Relaxed structures from a DFT study of an ordered monolayer of the thiol C18H38S (R-SH → RS* + H*, R = octadecyl, H* on a surface anion) on bare AlN(10-10)

They can include metastable forms, forms that only their symmetry keeps from distorting, and reference structures, such as a clean host or a free molecule. Many lattices were held, and may come from another functional. Learned potentials proposed many of the starting structures, and made any amorphous part.

A slab (40 Al, 36 C, 76 H, 40 N and 2 S atoms), relaxed in rev-vdW-DF2 with the first 40 atoms held:
194
Lattice="-1.9475 10.235 0 -7.8182 1.4622 0 0 0 54" pbc="T T F"
N -2.256 0.931 1
N -7.336 3.856 1
N -4.598 5.318 1
N -1.861 6.78 1
N -6.941 9.704 1
Al -6.512 2.313 1.201
Al -3.774 3.775 1.201
Al -1.037 5.237 1.201
Al -6.117 8.161 1.201
Al -3.379 9.623 1.201
Al -1.162 2.178 1.763
N -4.794 2.39 1.84
N -2.057 3.852 1.84
Al -6.243 5.102 1.763
Al -3.505 6.564 1.763
N -7.137 6.777 1.84
N -4.399 8.239 1.84
Al -8.585 9.489 1.763
Al -5.847 10.951 1.763
N -9.48 11.163 1.84
N -0.898 1.683 3.64
N -5.979 4.608 3.64
N -3.241 6.07 3.64
N -8.321 8.994 3.64
N -5.583 10.456 3.64
Al -0.01 0.019 3.68
Al -5.09 2.944 3.68
Al -2.352 4.406 3.68
Al -7.433 7.33 3.68
Al -4.695 8.792 3.68
Al -2.541 1.465 4.512
N -6.175 1.681 4.535
N -3.437 3.143 4.535
Al -7.621 4.389 4.512
Al -4.884 5.851 4.512
N -8.517 6.067 4.535
Al -2.146 7.314 4.512
N -5.78 7.529 4.535
N -3.042 8.991 4.535
Al -7.226 10.238 4.512
N -2.249 0.955 6.33
Al -3.708 3.663 6.343
N -7.368 3.878 6.333
N -4.606 5.336 6.318
Al -6.063 8.053 6.342
N -6.961 9.723 6.318
Al -6.462 2.203 6.35
Al -0.977 5.12 6.361
N -1.866 6.807 6.368
Al -3.31 9.506 6.356
Al -3.912 0.744 7.176
N -4.796 2.414 7.206
Al -6.267 5.136 7.184
Al -3.527 6.567 7.232
N -4.415 8.235 7.225
Al -1.174 2.19 7.282
N -2.077 3.872 7.268
N -7.149 6.82 7.253
Al -8.583 9.545 7.254
N -9.499 11.206 7.264
N -5.974 4.588 8.939
N -5.574 10.426 8.93
Al -5.132 2.902 9.01
Al -4.647 8.793 9.023
Al -2.281 4.379 9.107
N -3.256 6.026 9.107
Al -7.467 7.298 9.09
N -8.268 9.015 9.131
Al -7.804 1.473 9.162
N -0.907 1.692 9.172
Al -2.199 7.423 9.727
Al -2.606 1.388 9.931
N -6.162 1.714 9.911
N -3.439 3.097 9.899
Al -7.583 4.493 9.905
Al -4.955 5.808 9.899
N -8.496 6.06 9.949
N -5.757 7.513 9.894
N -3.051 8.973 9.9
Al -7.187 10.408 9.905
H -3.683 3.385 10.859
H -5.898 7.83 10.864
S -5.546 10.533 11.822
S -5.71 4.795 11.866
H -4.182 7.382 12.158
H -2.403 2.934 12.405
H -4.794 2.22 12.716
H -6.576 6.895 12.738
C -5.773 6.201 13.045
C -3.964 1.592 13.077
C -4.419 6.904 13.129
H -2.987 9.286 13.186
C -2.696 2.407 13.334
H -3.628 6.15 13.307
H -1.47 4.872 13.542
H -1.86 1.722 13.563
H -4.292 1.074 13.995
H -6.058 5.788 14.026
H -5.216 8.67 14.087
C -4.362 7.978 14.213
H -2.195 8.091 14.232
C -3.061 8.78 14.168
H -7.489 2.417 14.319
H -3.723 4.066 14.285
C -2.82 3.447 14.449
C -1.577 4.338 14.508
H -8.497 5.155 14.59
H -8.035 8.219 14.731
H -4.48 7.509 15.209
H -3.863 10.474 15.244
C -7.578 1.878 15.284
C -2.979 9.807 15.294
H -8.641 11.448 15.34
H -2.966 2.94 15.422
H -6.125 4.244 15.544
H -2.47 5.996 15.586
C -1.576 5.345 15.656
C -8.133 7.671 15.69
H -7.244 7.014 15.754
H -6.705 10.048 15.937
H -3.058 9.287 16.27
H -0.598 2.087 16.373
C -7.54 2.875 16.441
C -6.263 3.708 16.504
H -5.387 3.036 16.599
H -1.673 4.805 16.619
H -4.848 6.089 16.776
C -8.099 8.667 16.848
H -8.976 9.34 16.786
C -6.817 9.496 16.892
H -5.943 8.819 16.951
H -3.417 1.617 17.142
H -7.661 2.326 17.396
H -7.139 5.383 17.56
C -6.262 4.712 17.656
C -4.988 5.549 17.734
H -4.111 4.878 17.83
H -8.209 8.117 17.805
H -3.613 7.963 17.995
H -7.643 11.167 17.996
C -3.537 1.072 18.1
C -6.771 10.485 18.055
H -4.613 10.626 18.167
H -2.103 3.454 18.352
H -6.403 4.17 18.611
H -5.874 7.213 18.797
C -4.989 6.553 18.885
C -3.722 7.404 18.946
H -2.836 6.743 19.008
H -6.886 9.933 19.009
H -4.371 2.744 19.192
H -2.364 9.819 19.203
C -3.496 2.068 19.257
C -2.215 2.899 19.304
H -1.338 2.225 19.364
H -8.626 6.752 19.568
H -5.112 6.011 19.843
C -3.706 8.389 20.114
H -4.6 9.04 20.06
H -3.61 1.521 20.213
C -2.448 9.255 20.154
H -9.371 10.065 20.195
H -6.952 2.901 20.413
H -3.067 4.55 20.413
C -2.182 3.885 20.471
C -0.914 4.736 20.522
H -7.846 5.538 20.587
H -7.333 8.581 20.782
H -3.798 7.829 21.066
H -1.358 0.656 21.285
C -2.414 10.236 21.326
H -6.131 1.665 21.371
C -7.022 2.322 21.356
H -2.288 3.328 21.423
H -5.597 4.728 21.638
H -1.791 6.384 21.612
C -8.72 7.189 21.686
C -7.459 8.051 21.746
H -6.57 7.398 21.85
H -6.067 10.478 21.99
H -2.497 9.673 22.276
C -6.96 3.284 22.543
H -7.845 3.947 22.521
H -4.788 3.484 22.615
C -5.683 4.124 22.558
H -1.012 5.173 22.639
H -8.362 9.724 22.77
C -7.475 9.073 22.883
C -6.211 9.93 22.936
H -5.314 9.308 23.093
H -5.658 4.816 23.415
H -7.036 2.704 23.481
H -6.253 10.672 23.749
H -7.607 8.544 23.845

A slab (40 Al, 36 C, 76 H, 40 N and 2 S atoms), relaxed in rev-vdW-DF2 with the first 40 atoms held:
194
Lattice="-1.9475 10.235 0 -7.8182 1.4622 0 0 0 54" pbc="T T F"
N -2.256 0.931 1
N -7.336 3.856 1
N -4.598 5.318 1
N -1.861 6.78 1
N -6.941 9.704 1
Al -6.512 2.313 1.201
Al -3.774 3.775 1.201
Al -1.037 5.237 1.201
Al -6.117 8.161 1.201
Al -3.379 9.623 1.201
Al -1.162 2.178 1.763
N -4.794 2.39 1.84
N -2.057 3.852 1.84
Al -6.243 5.102 1.763
Al -3.505 6.564 1.763
N -7.137 6.777 1.84
N -4.399 8.239 1.84
Al -8.585 9.489 1.763
Al -5.847 10.951 1.763
N -9.48 11.163 1.84
N -0.898 1.683 3.64
N -5.979 4.608 3.64
N -3.241 6.07 3.64
N -8.321 8.994 3.64
N -5.583 10.456 3.64
Al -0.01 0.019 3.68
Al -5.09 2.944 3.68
Al -2.352 4.406 3.68
Al -7.433 7.33 3.68
Al -4.695 8.792 3.68
Al -2.541 1.465 4.512
N -6.175 1.681 4.535
N -3.437 3.143 4.535
Al -7.621 4.389 4.512
Al -4.884 5.851 4.512
N -8.517 6.067 4.535
Al -2.146 7.314 4.512
N -5.78 7.529 4.535
N -3.042 8.991 4.535
Al -7.226 10.238 4.512
N -2.25 0.955 6.33
Al -6.462 2.203 6.35
Al -3.708 3.662 6.343
N -7.369 3.878 6.333
N -4.606 5.336 6.319
Al -6.064 8.053 6.341
N -6.961 9.723 6.318
Al -0.977 5.12 6.361
N -1.866 6.807 6.368
Al -3.31 9.506 6.356
Al -3.912 0.744 7.176
N -4.797 2.414 7.208
Al -6.267 5.136 7.186
Al -3.527 6.567 7.232
N -4.415 8.235 7.225
Al -1.174 2.19 7.281
N -2.078 3.871 7.268
N -7.149 6.82 7.253
Al -8.583 9.545 7.254
N -9.5 11.207 7.265
N -5.974 4.588 8.942
N -5.575 10.426 8.931
Al -5.132 2.901 9.013
Al -4.648 8.793 9.022
Al -2.283 4.378 9.107
N -3.256 6.026 9.107
Al -7.467 7.298 9.09
N -8.268 9.015 9.133
Al -7.805 1.472 9.164
N -0.908 1.691 9.172
Al -2.199 7.422 9.727
Al -2.607 1.387 9.931
N -6.164 1.714 9.915
N -3.439 3.096 9.9
Al -7.585 4.492 9.902
Al -4.955 5.809 9.901
N -8.497 6.059 9.949
N -5.758 7.513 9.894
N -3.052 8.972 9.9
Al -7.189 10.408 9.905
H -3.681 3.385 10.86
H -5.899 7.83 10.865
S -5.544 10.53 11.823
S -5.693 4.803 11.873
H -4.171 7.397 12.173
H -2.391 2.931 12.411
H -4.784 2.225 12.713
H -6.563 6.897 12.754
C -3.959 1.592 13.077
C -5.757 6.206 13.057
C -4.406 6.916 13.143
H -2.956 9.292 13.222
C -2.687 2.4 13.337
H -3.611 6.167 13.321
H -1.853 1.709 13.563
H -1.448 4.859 13.561
H -4.293 1.077 13.993
H -6.039 5.785 14.036
H -5.208 8.683 14.096
C -4.357 7.989 14.23
C -3.054 8.788 14.205
H -3.704 4.058 14.3
H -2.191 8.095 14.286
H -7.48 2.423 14.373
C -2.804 3.434 14.459
C -1.557 4.319 14.524
H -8.479 5.134 14.603
H -8.016 8.198 14.76
H -4.489 7.519 15.224
C -7.58 1.885 15.338
C -2.985 9.816 15.332
H -3.866 10.485 15.27
H -2.95 2.919 15.429
H -8.646 11.452 15.403
H -6.127 4.255 15.608
H -2.452 5.97 15.608
C -1.558 5.321 15.677
C -8.116 7.648 15.718
H -7.226 6.993 15.784
H -6.695 10.031 15.978
H -3.078 9.296 16.306
H -0.607 2.097 16.417
C -7.55 2.885 16.494
C -6.272 3.718 16.567
H -1.655 4.775 16.637
H -5.398 3.045 16.666
H -4.85 6.097 16.85
H -8.968 9.314 16.81
C -8.091 8.642 16.878
C -6.811 9.475 16.93
H -5.934 8.801 16.99
H -3.408 1.594 17.2
H -7.679 2.338 17.45
H -7.15 5.394 17.621
C -6.274 4.722 17.72
C -4.998 5.557 17.806
H -8.205 8.091 17.832
H -4.124 4.885 17.91
H -7.641 11.142 18.035
H -3.607 7.965 18.085
C -6.771 10.46 18.097
C -3.535 1.045 18.154
H -4.613 10.598 18.225
H -2.109 3.428 18.418
H -6.421 4.178 18.674
H -5.884 7.228 18.862
C -5.004 6.562 18.958
C -3.732 7.407 19.035
H -6.892 9.903 19.048
H -2.85 6.74 19.109
C -3.501 2.036 19.316
H -4.38 2.708 19.251
H -2.368 9.82 19.306
H -1.345 2.205 19.438
C -2.225 2.874 19.371
H -8.649 6.737 19.645
H -5.14 6.02 19.914
H -4.616 9.045 20.138
C -3.723 8.393 20.202
H -3.616 1.483 20.269
C -2.465 9.26 20.257
H -9.389 10.071 20.315
H -6.994 2.921 20.527
C -2.206 3.863 20.536
H -3.093 4.523 20.469
C -0.942 4.719 20.597
H -7.872 5.524 20.666
H -7.374 8.571 20.872
H -3.827 7.834 21.154
H -1.407 0.653 21.371
C -2.455 10.245 21.426
H -6.174 1.709 21.518
C -7.075 2.35 21.474
H -2.318 3.306 21.487
H -1.833 6.36 21.684
H -5.736 4.806 21.756
C -8.76 7.169 21.763
C -7.503 8.037 21.834
H -6.612 7.389 21.94
H -6.109 10.452 22.085
H -2.545 9.684 22.377
H -7.968 3.955 22.614
C -7.061 3.323 22.653
C -5.815 4.209 22.679
H -1.056 5.15 22.713
H -4.898 3.602 22.757
H -8.416 9.706 22.857
C -7.53 9.056 22.973
C -6.266 9.913 23.034
H -5.373 9.289 23.207
H -5.83 4.909 23.529
H -7.129 2.75 23.596
H -6.317 10.662 23.84
H -7.665 8.524 23.933
